Relaxed structures from a DFT study of the reaction N2H4* + F* → NH2NH* + HF* on Mo(110) precovered with 7.1 F per nm²

They can include metastable forms and reference structures, such as a clean host or a free molecule. Learned potentials proposed many of the starting structures, and made any amorphous part.

A slab (F8Mo64), relaxed in rev-vdW-DF2 with the first 32 atoms held:
72
Lattice="10.9074 0 0 -3.6358 10.2836 0 0 0 22.5" pbc="T T F"
Mo 0 0 6
Mo 2.727 0 6
Mo 5.454 0 6
Mo 8.181 0 6
Mo -0.909 2.571 6
Mo 1.818 2.571 6
Mo 4.545 2.571 6
Mo 7.272 2.571 6
Mo -1.818 5.142 6
Mo 0.909 5.142 6
Mo 3.636 5.142 6
Mo 6.363 5.142 6
Mo -2.727 7.713 6
Mo 0 7.713 6
Mo 2.727 7.713 6
Mo 5.454 7.713 6
Mo 0.909 1.285 8.226
Mo 3.636 1.285 8.226
Mo 6.363 1.285 8.226
Mo 9.089 1.285 8.226
Mo 0 3.856 8.226
Mo 2.727 3.856 8.226
Mo 5.454 3.856 8.226
Mo 8.181 3.856 8.226
Mo -0.909 6.427 8.226
Mo 1.818 6.427 8.226
Mo 4.545 6.427 8.226
Mo 7.272 6.427 8.226
Mo -1.818 8.998 8.226
Mo 0.909 8.998 8.226
Mo 3.636 8.998 8.226
Mo 6.363 8.998 8.226
Mo 5.444 0 10.444
Mo 3.627 5.139 10.446
Mo 0.883 5.157 10.45
Mo 6.363 5.153 10.438
Mo 2.728 0.006 10.478
Mo 8.167 0.02 10.455
Mo 1.839 2.549 10.467
Mo 4.554 2.564 10.485
Mo 7.257 2.587 10.47
Mo 9.978 2.581 10.456
Mo 9.087 5.141 10.462
Mo 0.002 7.698 10.458
Mo 2.729 7.706 10.492
Mo 5.435 7.714 10.502
Mo 8.169 7.718 10.467
Mo 7.272 10.278 10.483
Mo 6.38 1.244 12.64
Mo 9.181 1.206 12.623
Mo 0.069 3.768 12.59
Mo 5.431 3.885 12.595
Mo 2.645 3.987 12.599
Mo 7.311 6.338 12.575
Mo 4.551 6.436 12.643
Mo -1.813 8.854 12.638
Mo 0.804 9.116 12.591
Mo 3.573 9.09 12.615
Mo 3.727 1.198 12.728
Mo 0.847 1.452 12.661
Mo 8.014 3.908 12.666
Mo 1.909 6.321 12.699
Mo -0.953 6.586 12.696
Mo 6.285 9.138 12.716
F -1.216 4.556 14.048
F 7.952 2.097 14.111
F 3.956 3.211 14.088
F 6.059 7.167 14.075
F 3.34 7.475 14.108
F 2.209 1.138 14.216
F 0.552 6.752 14.23
F -3.114 9.236 14.22
